Relaxed point defects in Ta4C2N (R-3m)

Each is one defect in a periodic cell, named by the atoms that it adds and removes. Nearby atoms may have rearranged, and its site needn't be the most stable one. Unless it was free, the lattice is the bulk crystal's, which may come from another functional.

Pd in place of one Ta atom (C18N9PdTa35), relaxed in r2SCAN:
63
Lattice="-1.5682 -0.9054 -10.0357 -7.841 0.9054 10.0357 10.9774 6.3378 -20.0715" pbc="T T T"
Pd 9.424 5.441 -25.928
Ta 6.275 3.623 -23.853
C 4.705 4.53 -22.662
C 7.839 4.526 -22.666
Ta 4.708 2.718 -21.441
Ta 3.142 5.437 -21.431
Ta 6.28 5.438 -21.441
Ta 9.411 5.433 -21.443
N 6.273 3.621 -20.194
Ta 4.817 4.476 -18.74
Ta 7.739 4.468 -18.743
Ta 1.568 4.59 -18.673
C 3.192 5.406 -17.56
C 9.366 5.407 -17.555
C 4.698 2.712 -17.451
C 6.277 5.452 -17.447
Ta 6.279 3.625 -16.27
Ta 3.132 3.658 -16.321
Ta 4.68 6.337 -16.318
Ta 7.88 6.335 -16.324
Ta 0 1.807 -13.804
Ta 3.138 1.812 -13.802
Ta 1.573 4.516 -13.794
Ta 4.702 4.527 -13.813
C 0.005 0.003 -12.625
C -1.566 2.715 -12.626
C 1.57 2.714 -12.63
C 4.708 2.718 -12.624
C 3.15 5.427 -12.622
Ta -1.561 0.908 -11.395
Ta 1.569 0.906 -11.402
Ta 0.008 3.625 -11.405
Ta 3.133 3.625 -11.409
N 0.015 1.814 -10.026
N 3.144 1.815 -10.038
N 1.581 4.52 -10.037
N 4.7 4.516 -10.033
Ta 1.574 2.714 -8.665
Ta 4.709 2.718 -8.665
Ta -1.556 2.839 -8.704
Ta -3.081 -0.032 -8.637
Ta -0.053 -0.03 -8.639
C 1.567 0.905 -7.452
C -1.563 0.967 -7.524
C 3.142 3.629 -7.453
C 0.019 3.615 -7.411
Ta -3.106 1.789 -6.286
Ta -0.013 1.79 -6.282
Ta 3.145 1.816 -6.255
Ta 1.585 4.562 -6.288
Ta -6.276 0.001 -3.768
Ta -3.143 0.01 -3.758
Ta -1.569 2.714 -3.777
Ta 0.008 0.005 -3.741
C -4.706 0.908 -2.594
C -1.566 0.92 -2.586
Ta -3.135 1.806 -1.373
N -6.263 0.011 0.009
N -3.136 0.015 -0.001
N 0 0 -0.008
N -1.58 2.718 0.003
Ta -4.703 0.912 1.371
C -3.127 1.812 2.583

Pd in place of one C atom (C17N9PdTa36), relaxed in r2SCAN:
63
Lattice="-1.5682 -0.9054 -10.0357 -7.841 0.9054 10.0357 10.9774 6.3378 -20.0715" pbc="T T T"
Ta 9.611 5.549 -26.173
Ta 6.278 3.624 -23.836
C 4.695 4.534 -22.662
C 7.843 4.528 -22.655
Ta 4.696 2.711 -21.462
Ta 3.13 5.43 -21.414
Ta 6.28 5.436 -21.433
Ta 9.401 5.428 -21.399
N 6.192 3.575 -20.133
Ta 7.672 4.43 -18.865
Ta 4.704 4.536 -18.707
C 4.704 2.716 -17.491
C 3.14 5.432 -17.477
C 6.27 5.432 -17.477
Pd 9.404 5.429 -17.434
Ta 3.127 3.63 -16.317
Ta 6.289 3.631 -16.322
Ta 4.706 6.358 -16.303
Ta 7.644 6.463 -16.138
Ta 0.004 1.79 -13.783
Ta 3.127 1.806 -13.82
Ta 1.568 4.529 -13.782
Ta 4.7 4.533 -13.823
C 4.696 2.711 -12.654
C 0.003 0.002 -12.591
C -1.567 2.705 -12.626
C 1.573 2.708 -12.619
C 3.143 5.431 -12.611
Ta -1.573 0.901 -11.379
Ta 1.578 0.911 -11.388
Ta 0.007 3.627 -11.398
Ta 3.135 3.617 -11.405
N 4.777 4.48 -10.097
N -1.551 -0.895 -10.04
N 0.011 1.806 -10.036
N 3.128 1.806 -10.043
N 1.571 4.499 -10.048
Ta 3.3 5.345 -8.831
Ta -0.03 -0.018 -8.659
Ta -1.56 2.711 -8.671
Ta 1.567 2.749 -8.662
Ta 4.697 2.712 -8.677
C 1.572 0.908 -7.482
C -1.566 0.909 -7.441
C -0.002 3.619 -7.442
C 3.142 3.619 -7.445
Ta -3.133 1.799 -6.281
Ta 0.018 1.802 -6.267
Ta 3.124 1.804 -6.255
Ta 1.578 4.294 -6.103
Ta -1.565 2.709 -3.787
Ta -6.289 0.014 -3.747
Ta -3.135 -0.001 -3.747
Ta 0.01 0.006 -3.73
C -4.709 0.914 -2.583
C -1.566 0.912 -2.575
Ta -3.141 1.812 -1.369
N -1.573 2.802 -0.061
N -6.271 0.012 -0.001
N -3.16 0.016 -0.012
Ta -1.562 1.09 1.205
Ta -4.676 0.888 1.373
C -3.136 1.817 2.591

Pd in place of one N atom (C18N8PdTa36), relaxed in r2SCAN:
63
Lattice="-1.5682 -0.9054 -10.0357 -7.841 0.9054 10.0357 10.9774 6.3378 -20.0715" pbc="T T T"
Ta 9.41 5.433 -26.357
Ta 6.27 3.62 -23.887
C 4.745 4.504 -22.728
C 7.802 4.504 -22.734
Ta 3.275 5.351 -21.501
Ta 9.272 5.353 -21.506
Ta 4.695 2.711 -21.432
Ta 6.276 5.447 -21.439
N 6.273 3.622 -20.081
N 4.744 6.336 -20.069
Ta 4.686 4.536 -18.698
Ta 7.853 4.534 -18.703
C 4.709 2.719 -17.484
C 3.135 5.431 -17.477
C 6.269 5.429 -17.485
C 9.412 5.434 -17.483
Ta 3.158 3.614 -16.271
Ta 6.275 3.623 -16.32
Ta 4.719 6.325 -16.269
Ta 7.827 6.327 -16.275
Ta 0.016 1.818 -13.832
Ta 3.134 1.809 -13.787
Ta 1.572 4.508 -13.838
Ta 4.7 4.505 -13.836
C -1.568 2.762 -12.692
C -0.003 -0.001 -12.624
C 1.573 2.718 -12.623
C 4.7 2.714 -12.623
C 3.138 5.433 -12.63
Ta -1.569 1.066 -11.466
Ta 1.556 0.898 -11.404
Ta 0.014 3.617 -11.403
Ta 3.138 3.642 -11.409
N 0.018 1.845 -10.034
N 3.136 1.811 -10.026
N 1.55 4.493 -10.038
N 4.723 4.495 -10.036
Ta -1.57 2.696 -8.663
Ta 1.554 2.72 -8.668
Ta 4.714 2.722 -8.675
Ta 0.138 0.079 -8.601
Ta 3.137 5.272 -8.606
C -1.57 0.905 -7.441
C 1.608 0.928 -7.373
C -0.005 3.62 -7.449
C 3.136 3.575 -7.379
Ta -3.132 1.833 -6.235
Ta -0.004 1.83 -6.233
Ta 3.139 1.812 -6.22
Ta 1.552 4.52 -6.24
Ta -6.259 0.011 -3.796
Ta -3.151 0.012 -3.802
Ta -0.001 -0.001 -3.75
Ta -1.589 2.724 -3.801
C -4.701 0.909 -2.587
C -1.567 0.906 -2.595
Ta -3.118 1.802 -1.373
N -3.175 0.002 -0.002
Pd 0 0 0
N -1.587 2.748 0
Ta -4.708 0.891 1.368
Ta -1.707 0.987 1.43
C -3.177 1.834 2.657
